Relaxed structures from a DFT study of the midpoint of the slip by 1/3[1-100] on (0001) in a random hcp Ru0.833W0.167 alloy

They can include metastable forms and reference structures, such as a clean host or a free molecule. Learned potentials proposed many of the starting structures, and made any amorphous part.

The alloy (Ru60W12), relaxed in r2SCAN with the slip held at 50% of its length:
72
Lattice="8.1821 -4.7239 0 0 9.4478 0 -0.6818 -0.3937 13.0464" pbc="T T T"
W 0.698 0.442 1.191
Ru 6.161 0.399 1.245
W 7.479 2.694 1.222
Ru 4.765 2.767 1.218
Ru 3.409 5.152 1.239
Ru 6.187 5.157 1.217
Ru 4.786 -2.004 1.296
Ru 7.458 -1.915 1.316
Ru 3.388 0.402 1.292
Ru 1.943 2.725 1.256
Ru 0.7 5.082 1.276
Ru 2.054 7.437 1.269
W 3.377 3.501 3.251
Ru 7.52 -3.526 3.395
Ru 3.386 -1.199 3.375
Ru 6.127 -1.178 3.41
Ru 2.057 1.172 3.44
Ru 4.771 1.184 3.376
Ru 7.51 1.192 3.388
Ru 0.653 3.55 3.401
Ru 6.149 3.546 3.368
Ru 2.037 5.905 3.372
W 4.815 5.894 3.364
Ru 0.689 8.273 3.377
Ru 4.768 -1.958 5.534
Ru 7.507 -1.967 5.542
Ru 0.664 0.407 5.522
Ru 3.407 0.393 5.525
Ru 6.139 0.407 5.535
W 4.812 2.749 5.547
Ru 7.499 2.743 5.5
Ru 2.039 2.773 5.537
Ru 0.666 5.109 5.526
Ru 6.151 5.117 5.57
W 3.392 5.161 5.626
Ru 2.055 7.47 5.556
W 2.021 1.205 7.645
Ru 7.521 -3.53 7.717
Ru 3.421 -1.209 7.688
Ru 6.146 -1.198 7.712
Ru 7.501 1.19 7.718
Ru 0.668 3.538 7.713
Ru 3.41 3.53 7.724
Ru 6.176 3.53 7.713
Ru 2.039 5.901 7.713
Ru 4.782 5.921 7.702
Ru 0.68 8.267 7.695
W 4.821 1.162 7.784
Ru 0.669 5.101 9.845
Ru 3.417 5.127 9.847
Ru 6.124 5.106 9.85
W 2.063 7.457 9.804
Ru 4.758 -1.969 9.867
Ru 7.509 -1.965 9.866
Ru 3.381 0.375 9.873
Ru 6.152 0.377 9.889
Ru 7.484 2.74 9.861
Ru 2.026 2.751 9.887
Ru 4.78 2.77 9.851
W 0.662 0.417 9.971
Ru 2.077 5.946 11.942
Ru 7.441 -3.485 12.017
Ru 6.132 -1.214 11.981
Ru 2.073 1.237 12.012
W 4.806 1.227 11.983
Ru 7.536 1.173 11.982
Ru 0.688 3.535 11.977
Ru 6.131 3.523 11.989
Ru 3.365 3.581 11.976
Ru 4.76 5.867 11.958
Ru 0.679 8.243 12.003
W 3.434 -1.225 12.143

The alloy (Ru60W12), relaxed in r2SCAN with the slip held at 50% of its length:
72
Lattice="8.1821 -4.7239 0 0 9.4478 0 0 -0.7873 13.0541" pbc="T T T"
Ru 6.833 -3.952 1.031
Ru 2.663 3.162 1.023
Ru 5.463 3.202 1.01
Ru 2.748 -1.619 1.141
Ru 5.43 -1.63 1.121
W 1.392 0.828 1.107
Ru 6.801 0.804 1.106
W 8.121 3.094 1.15
Ru 0.012 3.175 1.09
Ru 1.363 5.498 1.07
Ru 4.087 5.501 1.082
Ru 4.116 0.83 1.164
W 4.035 3.022 3.181
W 5.513 5.548 3.308
Ru 8.18 -3.91 3.428
Ru 4.073 -1.559 3.415
Ru 6.842 -1.579 3.429
Ru 1.339 3.178 3.419
Ru 6.788 3.165 3.434
Ru 0.039 5.534 3.395
Ru 2.735 5.503 3.418
Ru 1.353 7.875 3.411
Ru 2.745 0.772 3.479
Ru 5.448 0.765 3.461
Ru 5.457 -2.351 5.546
Ru 1.337 0.001 5.544
Ru 6.838 0.009 5.547
Ru 8.179 2.341 5.529
Ru 0.004 2.362 5.524
Ru 2.736 2.389 5.517
W 5.48 2.355 5.524
Ru 1.355 4.713 5.517
Ru 6.81 4.73 5.541
Ru 2.738 7.08 5.537
Ru 4.08 -0.003 5.554
W 4.087 4.776 5.57
W 2.701 0.821 7.626
Ru 4.106 -1.605 7.688
Ru 6.829 -1.596 7.667
Ru 0.013 0.796 7.701
Ru 1.349 3.145 7.681
Ru 4.089 3.148 7.717
Ru 6.849 3.143 7.693
Ru 0.005 5.518 7.674
Ru 2.734 5.496 7.695
Ru 5.453 5.521 7.678
Ru 1.363 7.869 7.66
W 5.514 0.775 7.79
Ru 5.46 2.382 9.846
W 2.743 7.038 9.777
Ru 5.445 -2.363 9.884
Ru 8.173 -2.355 9.861
W 1.339 0.025 9.94
Ru 4.071 -0.021 9.862
Ru 6.846 -0.021 9.869
Ru 8.169 2.342 9.867
Ru 2.698 2.366 9.872
Ru 1.353 4.709 9.864
Ru 4.102 4.735 9.862
Ru 6.809 4.726 9.864
Ru 6.803 -1.58 12.034
Ru 0 0.821 12.03
Ru 2.738 0.808 12.014
W 5.5 0.821 12.025
Ru 1.337 3.151 11.982
Ru 4.068 3.16 11.983
Ru 6.847 3.153 11.977
Ru 0.012 5.514 11.998
Ru 2.74 5.527 12.018
Ru 5.448 5.495 11.998
Ru 1.369 7.853 12.025
W 4.078 -1.591 12.13

The alloy (Ru60W12), relaxed in r2SCAN with the slip held at 50% of its length:
72
Lattice="8.1821 -4.7239 0 0 9.4478 0 0.6818 -0.3937 13.0411" pbc="T T T"
Ru 6.821 -3.939 1.082
Ru 5.449 -1.579 1.1
Ru 8.175 -1.555 1.14
W 1.367 0.811 1.122
Ru 4.101 0.787 1.118
Ru 6.829 0.79 1.108
Ru 5.43 3.141 1.081
Ru 2.697 3.155 1.104
Ru 1.383 5.511 1.142
Ru 4.107 5.519 1.113
Ru 2.726 7.846 1.149
W 8.125 3.127 1.171
W 5.506 -3.061 3.229
Ru 4.077 -0.795 3.198
Ru 6.818 -0.773 3.249
Ru 5.46 1.562 3.196
W 4.031 3.892 3.219
Ru 8.196 -3.14 3.257
Ru 2.755 1.526 3.267
Ru 8.206 1.571 3.255
Ru 1.348 3.911 3.254
Ru 6.741 4.002 3.298
Ru 2.768 6.254 3.281
Ru 1.367 8.642 3.255
Ru 1.991 0.428 5.538
Ru 4.764 0.368 5.524
W 6.205 2.704 5.455
Ru 3.376 2.754 5.547
Ru 7.487 -4.306 5.581
Ru 3.44 -1.958 5.565
Ru 6.16 -1.92 5.598
Ru 7.499 0.401 5.599
Ru 0.693 2.759 5.577
Ru 2.012 5.109 5.561
W 4.787 5.145 5.559
Ru 0.686 7.472 5.555
W 3.393 1.198 7.589
Ru 2.059 -1.172 7.682
Ru 4.784 -1.2 7.667
Ru 7.507 -1.204 7.688
Ru 0.697 1.188 7.708
W 6.182 1.174 7.74
Ru 2.039 3.546 7.678
Ru 4.772 3.535 7.684
Ru 7.519 3.534 7.672
Ru 0.695 5.917 7.691
Ru 3.41 5.896 7.691
Ru 6.131 5.898 7.685
Ru 6.133 -1.974 9.844
Ru 4.754 0.374 9.847
Ru 7.525 0.378 9.834
Ru 0.689 2.765 9.829
Ru 3.389 2.761 9.849
Ru 6.135 2.78 9.819
Ru 2.041 5.096 9.831
Ru 4.779 5.121 9.827
Ru 7.49 5.117 9.832
W 3.416 7.43 9.768
Ru 0.657 7.462 9.844
W 2.015 0.425 9.927
Ru 7.512 -1.178 12.002
Ru 0.667 1.224 12.029
Ru 3.416 1.211 11.987
W 6.182 1.217 11.976
Ru 2.028 3.54 12.016
Ru 4.753 3.547 12.022
Ru 7.506 3.548 11.976
Ru 0.709 5.909 12.007
Ru 3.411 5.913 12.013
Ru 6.144 5.886 11.997
Ru 2.036 8.247 12.004
W 4.758 -1.209 12.067

The alloy (Ru60W12), relaxed in r2SCAN with the slip held at 50% of its length:
72
Lattice="8.1821 -4.7239 0 0 9.4478 0 -0.6818 0.3937 13.0475" pbc="T T T"
Ru 6.82 -3.935 1.1
Ru 5.45 -1.588 1.101
W 1.374 0.821 1.081
Ru 4.108 0.779 1.14
Ru 6.824 0.789 1.127
Ru 5.431 3.135 1.104
Ru -0.004 3.179 1.129
Ru 2.691 3.161 1.082
Ru 1.379 5.504 1.123
Ru 4.094 5.534 1.11
W -0.054 7.835 1.11
Ru 2.734 7.85 1.12
Ru 1.367 -0.783 3.218
W 4.066 3.918 3.191
W 5.489 -3.153 3.292
Ru 4.082 -0.798 3.251
Ru 6.817 -0.794 3.297
Ru 0.006 1.597 3.252
Ru 2.748 1.572 3.273
Ru 5.443 1.577 3.259
Ru 1.345 3.945 3.267
Ru 6.82 3.926 3.289
Ru 0.008 6.287 3.272
Ru 2.719 6.297 3.253
Ru 1.34 0.79 5.304
Ru 2.773 3.17 5.338
Ru 0.035 7.84 5.336
Ru 6.843 -3.918 5.425
Ru 2.722 -1.564 5.372
Ru 5.428 -1.548 5.393
Ru 4.048 0.798 5.393
Ru 6.78 0.8 5.406
Ru 0.015 3.128 5.403
Ru 1.331 5.473 5.373
W 5.579 3.132 5.487
W 4.025 5.578 5.577
W 1.964 2.01 7.533
Ru 3.454 -0.463 7.661
Ru 6.173 -0.425 7.705
Ru 7.503 2.018 7.684
Ru 0.675 4.346 7.722
Ru 3.424 4.267 7.738
Ru 2.076 6.658 7.661
Ru 0.653 9.05 7.686
Ru 7.508 -2.752 7.769
Ru 4.818 -2.725 7.751
W 4.767 1.929 7.77
Ru 6.171 4.395 7.76
W 2.06 8.224 9.708
Ru 3.387 1.157 9.815
Ru 6.159 1.167 9.844
Ru 2.02 3.538 9.835
Ru 4.765 3.547 9.843
Ru 7.479 3.523 9.829
Ru 0.679 5.906 9.825
Ru 3.417 5.906 9.848
Ru 4.766 -1.178 9.855
Ru 7.508 -1.165 9.85
W 0.664 1.206 9.889
Ru 6.121 5.904 9.868
Ru 7.486 -2.717 11.995
Ru 6.143 -0.389 11.984
Ru 2.063 1.995 11.986
W 4.814 1.994 11.967
Ru 7.521 1.964 11.988
Ru 0.671 4.333 11.979
Ru 3.388 4.336 12
Ru 6.139 4.335 11.98
Ru 2.048 6.709 11.962
Ru 4.78 6.677 11.996
Ru 0.67 9.038 11.978
W 3.4 -0.421 12.059

The alloy (Ru60W12), relaxed in r2SCAN with the slip held at 50% of its length:
72
Lattice="8.1821 -4.7239 0 0 9.4478 0 0 0.7873 13.0494" pbc="T T T"
Ru 5.445 -1.573 1.078
Ru 8.174 -1.557 1.096
W 1.373 0.82 1.063
Ru 4.098 0.778 1.12
Ru 6.829 0.79 1.086
Ru 5.433 3.13 1.086
W 8.147 3.117 1.103
Ru 2.689 3.153 1.053
Ru 1.382 5.505 1.086
Ru 4.091 5.534 1.086
Ru 6.821 5.509 1.062
Ru 2.727 7.858 1.116
Ru 4.07 -0.801 3.234
Ru 5.451 1.569 3.233
W 4.053 3.91 3.154
W 5.506 6.318 3.227
Ru 6.827 -0.789 3.294
Ru 0.006 1.592 3.268
Ru 2.738 1.573 3.293
Ru 1.33 3.937 3.259
Ru 6.815 3.921 3.275
Ru 0.021 6.302 3.258
Ru 2.728 6.298 3.28
Ru 1.364 8.655 3.285
Ru 5.448 -1.571 5.384
Ru 1.351 0.802 5.387
Ru 4.087 0.808 5.408
Ru 6.822 0.807 5.416
Ru 0.018 3.146 5.417
W 5.466 3.129 5.427
Ru 8.175 3.127 5.389
Ru 2.726 3.166 5.388
Ru 1.374 5.501 5.421
Ru 6.82 5.51 5.435
Ru 2.738 7.864 5.431
W 4.077 5.561 5.533
Ru 8.177 -3.132 7.532
Ru 6.824 -0.796 7.495
Ru 4.14 -0.744 7.516
W 2.7 1.573 7.512
Ru 1.366 3.932 7.523
Ru 6.835 3.907 7.52
Ru 0.017 6.297 7.528
Ru 1.309 8.69 7.518
Ru 4.07 3.883 7.558
Ru 2.711 6.293 7.61
Ru 5.471 6.332 7.556
W 5.566 1.521 7.704
W 2.721 -0.87 9.651
Ru 8.168 -0.782 9.843
Ru 5.475 3.934 9.822
Ru 6.786 -3.16 9.872
Ru 5.486 -0.804 9.865
Ru 4.059 1.521 9.868
W 1.315 1.646 9.908
Ru 6.867 1.585 9.908
Ru 8.155 3.926 9.873
Ru 2.704 3.959 9.852
Ru 1.349 6.293 9.911
Ru 4.12 6.315 9.881
Ru 5.467 -2.379 11.997
Ru 8.176 -2.326 11.989
Ru 1.379 -0.008 11.969
W 4.068 -0.043 12
Ru 6.819 -0.004 11.986
Ru 2.739 2.389 11.977
W 5.479 2.393 11.96
Ru 1.347 4.723 11.987
Ru 4.078 4.727 11.981
Ru 6.817 4.723 11.963
Ru 0.022 7.108 12.01
Ru 2.733 7.104 11.994

The alloy (Ru60W12), relaxed in r2SCAN with the slip held at 50% of its length:
72
Lattice="8.1821 -4.7239 0 0 9.4478 0 0.6818 0.3937 13.0418" pbc="T T T"
W 8.136 3.109 1.043
Ru 5.428 -1.573 1.079
Ru 8.187 -1.558 1.119
W 1.386 0.814 1.066
Ru 4.097 0.779 1.092
Ru 6.818 0.794 1.08
Ru 5.436 3.131 1.09
Ru 2.701 3.152 1.066
Ru 1.364 5.514 1.081
Ru 4.095 5.538 1.103
Ru 6.827 5.494 1.072
Ru 2.737 7.87 1.122
Ru 8.19 -3.126 3.246
Ru 4.07 -0.803 3.212
Ru 6.821 -0.792 3.247
Ru 5.449 1.561 3.228
Ru 8.2 1.582 3.237
Ru 1.331 3.944 3.228
W 4.061 3.904 3.151
Ru 2.711 6.302 3.245
W 5.507 6.317 3.212
Ru 1.365 8.652 3.247
Ru 2.741 1.576 3.287
Ru 6.828 3.922 3.264
Ru 5.446 -1.558 5.408
Ru 8.193 -1.57 5.415
Ru 1.351 0.803 5.373
Ru 4.09 0.788 5.397
Ru 6.823 0.806 5.413
W 5.493 3.135 5.412
Ru 8.186 3.135 5.384
Ru 2.706 3.159 5.409
Ru 1.344 5.501 5.423
Ru 2.748 7.869 5.438
W 4.074 5.547 5.472
Ru 6.829 5.513 5.453
Ru 4.091 -0.808 7.546
W 2.713 1.58 7.511
Ru 1.383 8.669 7.543
Ru 8.208 -3.136 7.557
Ru 6.825 -0.794 7.553
Ru 8.181 1.586 7.567
Ru 1.346 3.931 7.552
Ru 4.095 3.918 7.576
Ru 6.852 3.923 7.563
Ru 2.724 6.301 7.576
Ru 5.452 6.306 7.55
W 5.501 1.556 7.683
Ru 5.477 -1.59 9.673
Ru 8.181 -1.552 9.659
Ru 4.003 0.759 9.722
Ru 6.856 0.757 9.735
Ru 2.695 3.139 9.674
Ru 5.456 3.191 9.701
Ru 8.24 3.16 9.678
Ru 1.368 5.474 9.663
Ru 4.107 5.506 9.665
Ru 6.815 5.537 9.663
W 2.735 7.8 9.709
W 1.274 0.83 9.852
W 6.178 2.023 11.948
Ru 7.463 4.322 11.934
Ru 6.152 -2.804 12.03
Ru 2.071 -0.397 12.02
W 4.788 -0.439 11.958
Ru 7.515 -0.435 12.035
Ru 0.664 2.039 12.045
Ru 3.41 2.029 11.988
Ru 2.029 4.307 12.009
Ru 4.731 4.369 12.041
Ru 0.674 6.672 11.973
Ru 3.446 6.721 12.005

The alloy (Ru60W12), relaxed in r2SCAN with the slip held at 50% of its length:
72
Lattice="8.1829 -4.7244 0 0 9.4487 0 -0.6819 -0.3937 13.0376" pbc="T T T"
W 1.884 7.472 1.125
Ru 4.804 -1.976 1.219
Ru 6.15 0.412 1.246
W 3.453 5.068 1.228
Ru 7.51 -1.986 1.268
Ru 0.689 0.432 1.28
Ru 3.365 0.422 1.282
Ru 2.067 2.751 1.295
Ru 4.766 2.754 1.254
Ru 7.469 2.75 1.28
Ru 0.67 5.133 1.293
Ru 6.167 5.121 1.28
W 3.421 -1.233 3.289
Ru 7.508 -3.537 3.411
Ru 6.141 -1.166 3.37
Ru 2.034 1.175 3.417
W 4.808 1.2 3.383
Ru 7.513 1.2 3.389
Ru 0.684 3.545 3.376
Ru 3.397 3.541 3.409
Ru 6.128 3.551 3.382
Ru 2.076 5.901 3.371
Ru 4.771 5.906 3.382
Ru 0.665 8.304 3.37
Ru 7.489 -1.957 5.495
Ru 3.416 0.398 5.539
Ru 7.489 2.748 5.519
Ru 2.037 2.764 5.54
Ru 4.776 2.758 5.545
Ru 0.658 5.116 5.537
Ru 3.404 5.129 5.519
Ru 6.14 5.101 5.535
W 1.991 7.486 5.51
W 4.817 -1.975 5.591
Ru 0.675 0.405 5.563
Ru 6.145 0.397 5.552
Ru 7.481 -3.54 7.69
Ru 3.416 -1.176 7.722
Ru 2.043 1.179 7.703
Ru 4.769 1.167 7.675
Ru 7.499 1.196 7.733
Ru 0.682 3.538 7.683
W 3.449 3.505 7.652
Ru 6.171 3.548 7.72
Ru 4.8 5.901 7.71
Ru 0.684 8.261 7.691
Ru 6.16 -1.186 7.754
W 2.005 5.896 7.759
Ru 4.794 2.734 9.843
Ru 2.066 7.472 9.846
Ru 4.774 -1.961 9.855
Ru 7.502 -1.988 9.851
W 0.67 0.384 9.859
Ru 3.431 0.401 9.863
Ru 6.124 0.384 9.867
W 2.042 2.806 9.912
Ru 7.498 2.755 9.86
Ru 0.66 5.102 9.879
Ru 3.41 5.12 9.867
Ru 6.131 5.102 9.861
Ru 7.485 -3.6 11.978
W 6.215 -1.169 12.03
W 3.363 -1.147 12.027
Ru 2.017 1.225 11.974
Ru 4.743 1.185 11.983
Ru 7.505 1.194 11.99
Ru 3.48 3.531 11.95
Ru 6.125 3.547 11.983
Ru 2.071 5.883 11.957
Ru 4.809 5.88 11.962
Ru 0.694 8.312 11.957
Ru 0.638 3.526 12.05

The alloy (Ru60W12), relaxed in r2SCAN with the slip held at 50% of its length:
72
Lattice="8.1829 -4.7244 0 0 9.4487 0 0 -0.7874 13.0364" pbc="T T T"
Ru 6.831 -3.952 1.074
Ru 5.511 -1.583 1.086
Ru 8.176 -1.566 1.109
Ru 1.375 0.778 1.094
Ru 4.07 0.77 1.126
Ru 6.865 0.772 1.08
Ru 8.117 3.146 1.06
Ru 2.723 3.161 1.071
Ru 5.458 3.176 1.106
Ru 1.313 5.516 1.068
W 4.135 5.486 1.112
W 2.602 -1.524 1.195
W 4.14 -1.665 3.279
Ru 8.176 -3.898 3.407
Ru 6.87 -1.528 3.416
Ru 2.707 0.79 3.442
W 5.478 0.834 3.366
Ru 1.36 3.11 3.413
Ru 6.846 3.11 3.429
Ru 4.048 3.151 3.417
Ru 0.036 5.525 3.434
Ru 2.716 5.546 3.371
Ru 5.494 5.491 3.407
Ru 1.274 7.919 3.431
W 5.49 -2.375 5.549
Ru 8.175 -2.36 5.522
Ru 4.1 0.006 5.526
Ru 6.808 0.016 5.543
Ru 8.167 2.343 5.538
Ru 2.729 2.358 5.532
Ru 5.447 2.363 5.535
Ru 1.348 4.722 5.529
Ru 4.078 4.738 5.518
Ru 6.828 4.701 5.544
W 2.69 7.104 5.481
Ru 1.361 0.027 5.551
W 4.134 3.118 7.627
Ru 8.168 -3.939 7.662
Ru 4.096 -1.564 7.718
Ru 6.843 -1.574 7.717
Ru 2.728 0.772 7.7
Ru 5.444 0.778 7.651
Ru 8.178 0.801 7.691
Ru 1.366 3.146 7.657
Ru 6.842 3.156 7.696
W 2.69 5.505 7.742
Ru 5.482 5.504 7.683
Ru 1.37 7.86 7.659
Ru 5.464 -2.361 9.807
Ru 0.012 2.354 9.833
Ru 1.343 4.727 9.849
W 1.328 -0.029 9.862
Ru 4.121 0.009 9.871
Ru 6.809 0.005 9.863
W 2.72 2.392 9.888
Ru 5.476 2.355 9.867
Ru 8.178 2.361 9.853
Ru 4.089 4.716 9.885
Ru 6.815 4.709 9.854
Ru 2.749 7.075 9.859
Ru 8.167 -3.945 12.006
W 4.085 -1.568 11.996
W 6.865 -1.558 11.998
Ru 2.71 0.787 12.009
Ru 5.453 0.79 12.015
Ru 4.099 3.143 11.992
Ru 1.359 3.158 12.032
Ru 6.802 3.166 12.016
Ru 0.016 5.533 12.006
Ru 2.74 5.492 11.993
Ru 5.466 5.495 12
Ru 1.381 7.874 12.019

The alloy (Ru60W12), relaxed in r2SCAN with the slip held at 50% of its length:
72
Lattice="8.1829 -4.7244 0 0 9.4487 0 0.6819 -0.3937 13.0341" pbc="T T T"
Ru 5.456 -1.563 1.124
Ru 8.174 -1.585 1.148
Ru 1.372 0.794 1.129
Ru 4.09 0.798 1.137
Ru 6.81 0.773 1.096
Ru 8.142 3.145 1.134
Ru 2.717 3.152 1.124
Ru 5.458 3.151 1.088
Ru 1.336 5.511 1.104
W 4.133 5.512 1.118
Ru 6.824 5.507 1.112
W 2.664 7.884 1.162
Ru 8.204 -3.155 3.241
Ru 6.828 -0.761 3.229
Ru 8.202 1.585 3.243
Ru 1.356 3.933 3.23
Ru 4.092 3.91 3.242
Ru 6.802 3.958 3.217
Ru 2.721 6.22 3.223
W 4.087 -0.751 3.282
Ru 2.731 1.569 3.269
W 5.522 1.668 3.255
Ru 5.44 6.291 3.273
Ru 1.344 8.645 3.264
W 6.202 -1.98 5.531
Ru 4.798 0.429 5.534
Ru 0.657 2.776 5.525
Ru 4.712 5.117 5.535
Ru 7.491 5.102 5.536
W 3.37 7.454 5.47
Ru 2.034 0.391 5.587
Ru 7.511 0.432 5.591
Ru 3.405 2.785 5.559
Ru 6.178 2.767 5.566
Ru 1.978 5.084 5.578
Ru 0.701 7.461 5.587
W 4.813 3.496 7.613
Ru 6.15 -3.551 7.666
Ru 2.067 -1.173 7.689
Ru 4.77 -1.179 7.683
Ru 7.513 -1.179 7.69
Ru 0.664 1.18 7.665
Ru 3.416 1.171 7.655
Ru 6.133 1.165 7.672
Ru 2.051 3.537 7.672
Ru 7.53 3.558 7.698
Ru 0.679 5.916 7.698
W 3.374 5.899 7.703
Ru 3.427 -1.978 9.849
Ru 6.145 -1.969 9.785
W 2.013 0.367 9.828
Ru 4.798 0.406 9.844
Ru 7.493 0.394 9.836
Ru 0.69 2.742 9.799
Ru 6.156 2.743 9.817
Ru 2.022 5.111 9.831
Ru 7.497 5.106 9.817
Ru 0.686 7.482 9.839
W 3.402 2.794 9.876
Ru 4.773 5.115 9.874
W 4.767 -1.158 11.941
Ru 6.16 -3.556 11.993
Ru 2.056 -1.184 12.035
W 7.555 -1.178 11.984
Ru 0.67 1.167 12.028
Ru 3.382 1.187 11.999
Ru 6.141 1.182 11.997
Ru 2.029 3.543 12.048
Ru 4.781 3.537 11.985
Ru 7.502 3.561 12.001
Ru 0.694 5.93 12.007
Ru 3.411 5.887 11.978

The alloy (Ru60W12), relaxed in r2SCAN with the slip held at 50% of its length:
72
Lattice="8.1829 -4.7244 0 0 9.4487 0 -0.6819 0.3937 13.039" pbc="T T T"
Ru 5.464 -1.567 1.116
Ru 1.366 0.791 1.104
Ru 4.086 0.806 1.113
Ru 6.821 0.783 1.116
Ru -0.004 3.149 1.138
Ru 2.719 3.147 1.107
Ru 5.455 3.154 1.12
Ru 1.341 5.5 1.096
W 4.131 5.501 1.106
Ru 6.824 5.498 1.108
Ru -0.041 7.868 1.112
W 2.648 7.897 1.129
Ru -0.002 1.58 3.244
Ru 1.368 3.938 3.226
Ru 5.463 -3.152 3.277
Ru 1.327 -0.76 3.25
W 4.108 -0.817 3.266
Ru 6.822 -0.771 3.257
Ru 2.717 1.577 3.26
W 5.49 1.597 3.319
Ru 4.071 3.936 3.267
Ru 6.815 3.918 3.261
Ru 0.026 6.314 3.26
Ru 2.758 6.303 3.258
Ru -0.003 3.158 5.33
Ru 1.34 5.468 5.35
Ru 6.846 5.467 5.347
Ru 1.334 0.839 5.379
Ru 4.076 0.828 5.403
Ru 6.841 0.807 5.385
Ru 2.68 3.13 5.356
Ru 5.426 3.176 5.439
Ru 4.083 5.569 5.363
Ru -0.03 7.822 5.385
W 2.699 7.882 5.438
W 5.563 -1.604 5.566
W 3.52 4.28 7.546
Ru 0.734 9.02 7.623
Ru 7.444 -2.733 7.66
Ru 3.466 -0.375 7.727
Ru 2.064 1.931 7.701
Ru 4.767 1.959 7.715
Ru 7.453 1.989 7.736
Ru 0.688 4.309 7.672
Ru 6.184 4.373 7.725
W 1.934 6.682 7.711
Ru 6.176 -0.37 7.78
Ru 4.728 6.672 7.769
Ru 2.076 -1.193 9.834
Ru 4.777 -1.177 9.831
Ru 7.515 -1.198 9.816
W 0.654 1.166 9.789
Ru 3.427 1.19 9.84
W 2.048 3.579 9.806
Ru 7.511 3.554 9.823
Ru 0.655 5.904 9.822
Ru 6.129 5.889 9.822
Ru 6.121 1.19 9.872
Ru 4.798 3.531 9.857
Ru 3.391 5.88 9.861
Ru 7.494 -2.768 11.998
Ru 0.682 -0.389 11.976
W 3.396 -0.378 11.963
W 6.198 -0.386 11.961
Ru 2.017 1.976 11.981
Ru 4.775 1.981 12.006
Ru 7.519 1.992 11.982
Ru 0.677 4.327 12.007
Ru 3.411 4.322 11.975
Ru 6.141 4.341 11.971
Ru 2.046 6.676 11.956
Ru 4.789 6.673 11.977

The alloy (Ru60W12), relaxed in r2SCAN with the slip held at 50% of its length:
72
Lattice="8.1829 -4.7244 0 0 9.4487 0 0 0.7874 13.0404" pbc="T T T"
Ru 5.467 -1.57 1.106
Ru 8.178 -1.58 1.104
Ru 1.372 0.798 1.078
Ru 4.081 0.814 1.1
Ru 6.817 0.775 1.067
Ru 2.713 3.145 1.095
Ru 8.145 3.138 1.089
Ru 5.455 3.159 1.076
Ru 1.33 5.501 1.085
W 4.132 5.5 1.086
Ru 6.834 5.512 1.089
W 2.652 7.887 1.107
W 4.112 -0.798 3.192
Ru 6.834 -0.784 3.239
Ru 1.357 3.934 3.249
Ru 2.74 6.284 3.248
Ru 0.006 1.579 3.28
Ru 2.717 1.576 3.285
W 5.503 1.619 3.256
Ru 4.064 3.937 3.284
Ru 6.818 3.937 3.253
Ru 0.025 6.305 3.257
Ru 5.461 6.282 3.274
Ru 1.326 8.689 3.267
Ru 8.17 -1.57 5.389
Ru 1.36 0.805 5.428
Ru 4.091 0.802 5.411
Ru 6.824 0.789 5.379
Ru 8.181 3.131 5.418
Ru 2.728 3.162 5.41
Ru 5.441 3.161 5.416
Ru 1.365 5.516 5.426
Ru 4.077 5.525 5.409
Ru 6.826 5.493 5.426
W 2.676 7.886 5.389
W 5.48 -1.606 5.493
Ru 8.126 -3.115 7.543
Ru 4.092 -0.762 7.548
Ru 6.865 -0.774 7.541
Ru 2.721 1.58 7.537
Ru 5.447 1.572 7.488
Ru 8.179 1.581 7.504
Ru 1.354 3.942 7.5
Ru 6.852 3.925 7.522
Ru 1.351 8.617 7.533
W 4.162 3.864 7.56
Ru 5.499 6.269 7.557
W 2.694 6.314 7.678
Ru 2.748 -0.822 9.837
Ru 5.482 -0.806 9.798
W 1.352 1.512 9.796
Ru 4.132 1.622 9.823
Ru 6.811 1.588 9.845
Ru 0.006 3.888 9.822
Ru 6.798 -3.159 9.908
Ru 5.524 3.939 9.891
W 2.705 4.015 9.854
Ru 8.145 3.982 9.882
Ru 1.287 6.303 9.865
Ru 4.113 6.251 9.882
W 4.076 0.032 11.89
W 6.857 0.012 11.929
Ru 5.464 -2.368 11.982
Ru 1.382 0.002 11.996
Ru 0.007 2.347 11.989
Ru 2.705 2.363 11.972
Ru 5.453 2.362 11.974
Ru 1.356 4.719 11.981
Ru 4.087 4.709 11.994
Ru 6.823 4.739 11.994
Ru 0.01 7.111 11.994
Ru 2.741 7.063 11.973
